Relaxed structures from a DFT study of one Fe atom on free-standing monolayer h-BN with a 21.8° tilt boundary of pentagons and heptagons, with B-B bonds

They can include metastable forms and reference structures, such as a clean host or a free molecule. Learned potentials proposed many of the starting structures, and made any amorphous part.

A slab (B48FeN48, net moment 2 μB), relaxed in r2SCAN+rVV10:
97
Lattice="13.252 0 0 0 19.331 0 0 0 14" pbc="T T F"
N 3.403 9.666 5.189
N 10.026 9.666 5.17
B 4.265 8.558 5.316
B 10.889 8.559 5.291
N 12.263 8.951 5.336
N 12.263 10.38 5.337
B 4.265 10.773 5.316
B 10.889 10.772 5.292
N 5.637 8.951 5.367
B 2.006 9.666 5.43
B 8.631 9.666 5.431
N 5.637 10.38 5.367
N 3.773 7.267 5.534
N 10.397 7.268 5.511
N 3.773 12.064 5.535
N 10.397 12.063 5.514
B 0.028 7.979 5.558
B 6.654 7.98 5.583
N 1.438 8.301 5.575
N 8.064 8.302 5.584
N 1.438 11.03 5.574
N 8.064 11.029 5.586
B 0.028 11.351 5.559
B 6.654 11.351 5.585
N 12.786 6.6 5.739
B 2.347 7.138 5.668
B 8.972 7.14 5.665
B 2.347 12.193 5.669
B 8.972 12.191 5.668
N 12.786 12.731 5.741
B 4.747 6.255 5.804
B 11.373 6.256 5.771
N 6.16 6.602 5.773
N 6.16 12.729 5.775
B 4.747 13.076 5.806
B 11.373 13.075 5.774
N 1.878 5.799 5.936
N 8.503 5.803 5.943
N 1.878 13.532 5.938
N 8.503 13.528 5.946
B 0.466 5.524 5.978
B 7.09 5.526 6.011
B 0.466 13.807 5.98
B 7.09 13.805 6.013
N 4.266 4.936 6.118
N 10.891 4.938 6.085
N 4.266 14.395 6.121
N 10.891 14.393 6.087
B 2.831 4.731 6.183
B 9.456 4.736 6.171
B 2.831 14.6 6.186
B 9.456 14.595 6.173
B 11.843 3.877 6.318
N 6.622 4.184 6.304
N 13.249 4.178 6.253
N 6.622 15.147 6.307
N 13.249 15.153 6.256
B 11.843 15.454 6.32
B 5.215 3.871 6.367
B 5.215 15.46 6.37
N 2.352 3.423 6.541
N 8.979 3.428 6.535
N 2.352 15.907 6.544
N 8.979 15.903 6.537
N 11.375 2.54 6.625
B 0.933 3.13 6.566
B 7.557 3.133 6.596
B 0.933 16.201 6.568
B 7.557 16.198 6.598
N 11.375 16.791 6.626
N 4.753 2.534 6.675
N 4.753 16.797 6.678
B 12.293 1.424 6.829
B 9.952 2.41 6.832
B 9.952 16.921 6.833
B 12.293 17.907 6.83
B 5.665 1.398 6.88
N 0.446 1.784 6.883
N 7.078 1.784 6.912
B 3.324 2.399 6.857
B 3.324 16.932 6.86
N 0.446 17.547 6.885
N 7.078 17.547 6.913
B 5.665 17.933 6.881
N 5.118 0 7.033
N 11.761 0 7.056
B 3.677 0 7.292
B 10.301 0 7.287
B 8.074 0.831 7.259
N 9.478 1.179 7.321
N 9.478 18.152 7.322
B 8.074 18.501 7.26
B 1.435 0.858 7.408
N 2.85 1.176 7.36
N 2.85 18.155 7.361
B 1.435 18.473 7.409
Fe 0.096 0.001 8.83

A slab (B48FeN48, net moment 2 μB), relaxed in r2SCAN+rVV10:
97
Lattice="13.252 0 0 0 19.331 0 0 0 14" pbc="T T F"
N 3.4 9.666 5.928
N 10.027 9.666 5.922
B 4.263 8.559 6.056
B 10.89 8.559 6.056
N 5.636 8.951 6.103
N 12.263 8.951 6.107
N 5.636 10.38 6.105
N 12.263 10.38 6.105
B 4.263 10.772 6.059
B 10.89 10.772 6.054
Fe 0.222 19.328 6.116
B 2.006 9.665 6.192
B 8.633 9.666 6.186
N 3.771 7.27 6.29
N 10.398 7.271 6.293
B 0.028 7.984 6.342
B 6.653 7.983 6.336
N 8.063 8.305 6.345
N 8.063 11.026 6.345
B 0.028 11.348 6.343
B 6.653 11.348 6.338
N 3.771 12.061 6.295
N 10.398 12.06 6.291
B 2.346 7.145 6.445
B 8.972 7.146 6.442
N 1.438 8.305 6.351
N 1.438 11.026 6.352
B 2.346 12.186 6.449
B 8.972 12.186 6.442
N 6.159 6.608 6.536
N 12.786 6.609 6.545
N 6.159 12.723 6.539
N 12.786 12.723 6.545
B 4.746 6.261 6.57
B 11.373 6.265 6.578
B 4.746 13.069 6.574
B 11.373 13.066 6.577
N 1.877 5.811 6.739
N 8.502 5.813 6.733
N 1.877 13.52 6.741
N 8.502 13.518 6.733
B 0.465 5.537 6.799
B 7.09 5.536 6.788
B 0.465 13.794 6.801
B 7.09 13.795 6.79
N 4.265 4.947 6.9
N 10.891 4.952 6.912
N 4.265 14.384 6.904
N 10.891 14.379 6.911
B 2.831 4.745 6.979
B 9.455 4.749 6.979
B 2.831 14.585 6.982
B 9.455 14.582 6.979
B 5.216 3.883 7.145
N 6.621 4.196 7.083
N 13.249 4.198 7.106
N 6.621 15.135 7.085
N 13.249 15.133 7.107
B 5.216 15.448 7.147
B 11.841 3.893 7.164
B 11.841 15.438 7.165
N 2.352 3.44 7.347
N 8.975 3.443 7.337
N 2.352 15.891 7.349
N 8.975 15.889 7.338
N 4.753 2.546 7.449
B 7.554 3.143 7.375
B 0.935 3.153 7.408
B 0.935 16.178 7.409
B 7.554 16.188 7.376
N 11.373 2.559 7.473
N 4.753 16.785 7.451
N 11.373 16.772 7.475
B 5.664 1.404 7.634
B 3.327 2.412 7.627
B 9.946 2.422 7.629
B 3.327 16.919 7.628
B 9.946 16.909 7.63
B 5.664 17.927 7.635
B 12.281 1.427 7.676
N 0.445 1.804 7.75
N 7.072 1.792 7.67
N 7.072 17.54 7.671
B 12.281 17.904 7.677
N 5.12 0 7.772
N 11.743 0 7.839
N 0.445 17.527 7.751
B 3.682 0 8.012
B 10.288 0 8.024
B 8.064 0.83 7.997
B 8.064 18.502 7.998
B 1.448 0.824 8.074
N 2.851 1.173 8.078
N 9.464 1.177 8.066
N 2.851 18.158 8.078
N 9.464 18.154 8.066
B 1.448 18.508 8.074

A slab (B48FeN48), relaxed in r2SCAN+rVV10:
97
Lattice="13.252 0 0 0 19.331 0 0 0 14" pbc="T T F"
N 3.397 9.663 5.928
N 10.024 9.663 5.921
B 4.26 8.556 6.057
B 10.887 8.556 6.056
N 5.633 8.948 6.102
N 12.26 8.948 6.107
N 5.633 10.377 6.101
N 12.26 10.377 6.106
B 4.26 10.77 6.055
B 10.887 10.769 6.053
Fe 0.226 19.328 6.119
B 2.003 9.663 6.193
B 8.63 9.663 6.182
N 3.768 7.268 6.293
N 10.395 7.269 6.292
B 0.025 7.981 6.344
B 6.65 7.981 6.334
N 8.061 8.302 6.342
N 8.061 11.024 6.339
B 0.025 11.345 6.341
B 6.65 11.345 6.331
N 3.768 12.058 6.289
N 10.395 12.057 6.287
B 2.343 7.142 6.449
B 8.969 7.143 6.44
N 1.435 8.302 6.353
N 1.435 11.024 6.351
B 2.343 12.184 6.445
B 8.969 12.183 6.435
N 6.156 6.605 6.535
N 12.783 6.606 6.547
N 6.156 12.721 6.53
N 12.783 12.72 6.543
B 4.743 6.259 6.571
B 11.37 6.262 6.578
B 4.743 13.067 6.566
B 11.37 13.064 6.573
N 1.874 5.809 6.742
N 8.499 5.81 6.73
N 1.874 13.517 6.737
N 8.499 13.517 6.724
B 0.463 5.535 6.803
B 7.087 5.533 6.785
B 0.463 13.792 6.798
B 7.087 13.794 6.779
N 4.262 4.944 6.901
N 10.889 4.949 6.912
N 4.262 14.382 6.895
N 10.889 14.377 6.906
B 2.828 4.743 6.982
B 9.452 4.746 6.978
B 2.828 14.583 6.977
B 9.452 14.58 6.971
B 5.213 3.88 7.143
N 6.618 4.192 7.08
N 13.246 4.195 7.11
N 6.618 15.134 7.073
N 13.246 15.131 7.105
B 5.213 15.446 7.138
B 11.838 3.89 7.167
B 11.838 15.436 7.162
N 2.349 3.438 7.35
N 8.972 3.439 7.335
N 2.349 15.889 7.345
N 8.972 15.887 7.328
N 4.75 2.543 7.447
B 7.552 3.14 7.371
B 0.932 3.15 7.411
B 0.932 16.176 7.407
B 7.552 16.186 7.365
N 4.75 16.783 7.442
N 11.37 2.556 7.476
N 11.37 16.77 7.471
B 5.66 1.401 7.629
B 3.325 2.409 7.627
B 9.943 2.419 7.629
B 3.325 16.917 7.623
B 9.943 16.907 7.624
B 5.66 17.924 7.627
B 12.278 1.425 7.68
N 7.069 1.788 7.665
N 7.069 17.538 7.661
B 12.278 17.901 7.677
N 0.443 1.801 7.753
N 0.443 17.524 7.751
N 5.117 19.328 7.766
N 11.741 19.328 7.84
B 8.061 0.827 7.993
B 8.061 18.499 7.991
B 3.679 19.328 8.009
B 10.285 19.328 8.022
B 1.445 0.821 8.079
N 2.849 1.17 8.078
N 9.46 1.174 8.064
N 2.849 18.155 8.076
N 9.46 18.151 8.061
B 1.445 18.504 8.078

A slab (B48FeN48, net moment 2 μB), relaxed in r2SCAN+rVV10:
97
Lattice="13.252 0 0 0 19.331 0 0 0 14" pbc="T T F"
N 3.382 9.656 5.932
N 10.009 9.656 5.927
B 4.245 8.55 6.063
B 10.872 8.55 6.06
N 5.619 8.942 6.11
N 12.245 8.942 6.11
N 5.618 10.37 6.11
N 12.245 10.37 6.11
B 4.245 10.763 6.064
B 10.872 10.763 6.059
Fe 2.411 19.311 6.086
B 1.989 9.656 6.198
B 8.615 9.656 6.192
N 3.754 7.262 6.302
N 10.38 7.262 6.296
B 0.01 7.974 6.347
B 6.636 7.975 6.345
B 0.01 11.338 6.348
B 6.636 11.338 6.345
N 3.753 12.05 6.302
N 10.38 12.05 6.296
B 8.955 7.136 6.448
N 1.42 8.296 6.357
N 8.046 8.296 6.352
N 1.42 11.016 6.358
N 8.046 11.016 6.351
B 8.955 12.176 6.448
N 6.141 6.6 6.549
N 12.768 6.599 6.549
B 2.328 7.137 6.455
B 2.328 12.175 6.456
N 6.141 12.712 6.548
N 12.768 12.712 6.55
B 4.729 6.255 6.584
B 11.355 6.254 6.58
B 4.729 13.058 6.584
B 11.355 13.058 6.581
N 1.859 5.805 6.749
N 8.485 5.804 6.741
N 8.485 13.508 6.741
B 0.446 5.527 6.804
B 7.074 5.529 6.801
N 1.858 13.507 6.751
B 0.446 13.784 6.806
B 7.073 13.784 6.801
N 4.248 4.941 6.919
N 10.874 4.941 6.912
N 4.248 14.372 6.918
N 10.874 14.371 6.913
B 2.812 4.741 6.994
B 9.439 4.739 6.984
B 2.811 14.571 6.995
B 9.439 14.573 6.984
N 6.605 4.189 7.101
N 13.229 4.188 7.102
N 6.605 15.123 7.1
N 13.229 15.124 7.104
B 5.201 3.88 7.165
B 11.824 3.878 7.16
B 5.2 15.433 7.163
B 11.823 15.434 7.162
N 8.96 3.433 7.344
N 8.96 15.878 7.345
B 0.908 3.134 7.398
B 7.541 3.137 7.39
N 2.332 3.436 7.359
N 2.332 15.877 7.359
B 0.908 16.178 7.4
B 7.541 16.175 7.391
N 4.738 2.54 7.47
N 11.358 2.541 7.464
N 4.737 16.773 7.468
N 11.358 16.771 7.464
B 3.31 2.416 7.622
B 9.932 2.409 7.631
B 3.31 16.896 7.622
B 9.932 16.902 7.632
B 5.656 1.4 7.656
B 12.266 1.4 7.658
N 0.419 1.789 7.703
N 7.06 1.786 7.69
N 0.419 17.523 7.703
N 7.059 17.526 7.691
B 5.656 17.912 7.656
B 12.266 17.911 7.657
N 5.121 19.322 7.798
N 11.72 19.321 7.79
B 1.404 0.807 8.039
B 8.054 0.821 8.012
N 2.826 1.159 8.047
B 1.403 18.506 8.038
B 8.054 18.491 8.013
B 3.679 19.321 8.008
B 10.282 19.321 8.016
N 9.45 1.167 8.072
N 9.45 18.145 8.073
N 2.826 18.153 8.053

A slab (B48FeN48), relaxed in r2SCAN+rVV10:
97
Lattice="13.252 0 0 0 19.331 0 0 0 14" pbc="T T F"
N 3.403 9.665 5.187
N 10.027 9.665 5.17
B 4.265 8.558 5.319
B 10.89 8.558 5.297
N 12.263 8.95 5.341
N 12.263 10.38 5.335
B 4.265 10.772 5.312
B 10.89 10.772 5.288
N 5.638 8.951 5.368
B 2.007 9.665 5.43
B 8.632 9.665 5.431
N 5.638 10.379 5.364
N 3.774 7.267 5.542
N 10.398 7.269 5.524
N 3.774 12.064 5.527
N 10.398 12.063 5.505
B 0.029 7.98 5.566
B 6.655 7.98 5.589
N 1.438 8.301 5.58
N 8.065 8.302 5.59
N 1.438 11.03 5.572
N 8.065 11.029 5.58
B 0.029 11.352 5.555
B 6.655 11.351 5.579
B 2.347 7.139 5.677
B 8.973 7.141 5.677
B 2.347 12.193 5.663
B 8.973 12.191 5.66
N 12.787 12.731 5.734
B 4.748 6.255 5.814
B 11.374 6.258 5.786
N 6.16 6.603 5.783
N 12.787 6.601 5.752
N 6.16 12.729 5.766
B 4.748 13.077 5.797
B 11.374 13.075 5.765
N 1.878 5.8 5.948
N 1.878 13.532 5.93
N 8.503 13.528 5.936
B 0.467 5.525 5.991
B 7.091 5.527 6.023
N 8.503 5.804 5.957
B 0.467 13.808 5.972
B 7.091 13.805 6.004
N 4.267 4.938 6.131
N 10.892 4.94 6.1
N 4.267 14.395 6.112
N 10.892 14.393 6.078
B 2.832 4.732 6.196
B 9.457 4.737 6.186
B 2.832 14.6 6.177
B 9.457 14.596 6.164
N 13.25 15.153 6.248
B 11.843 3.878 6.332
N 6.623 4.186 6.317
N 13.25 4.179 6.267
N 6.623 15.147 6.297
B 11.843 15.455 6.312
B 5.216 3.872 6.379
B 5.216 15.46 6.361
N 8.979 3.429 6.549
N 2.353 15.908 6.536
N 8.979 15.903 6.528
N 11.375 2.541 6.635
B 0.933 3.131 6.577
B 7.558 3.134 6.608
N 2.353 3.424 6.553
B 0.933 16.201 6.561
B 7.558 16.198 6.59
N 11.376 16.791 6.62
N 4.753 2.534 6.685
N 4.753 16.797 6.672
B 12.294 1.424 6.836
B 9.953 2.411 6.842
B 9.953 16.921 6.826
B 12.294 17.907 6.827
B 5.666 1.398 6.886
N 0.446 1.784 6.89
N 7.079 1.784 6.92
B 3.325 2.399 6.865
B 3.325 16.931 6.854
N 0.446 17.546 6.881
N 7.079 17.547 6.908
B 5.665 17.932 6.878
N 5.119 -0.001 7.034
N 11.762 -0.001 7.056
B 3.678 -0.002 7.293
B 10.302 -0.001 7.286
B 8.074 0.829 7.263
N 9.478 1.178 7.327
N 9.478 18.151 7.316
B 8.074 18.5 7.257
B 1.437 0.856 7.411
N 2.851 1.174 7.363
N 2.851 18.153 7.359
B 1.436 18.471 7.408
Fe 0.096 -0.001 8.83
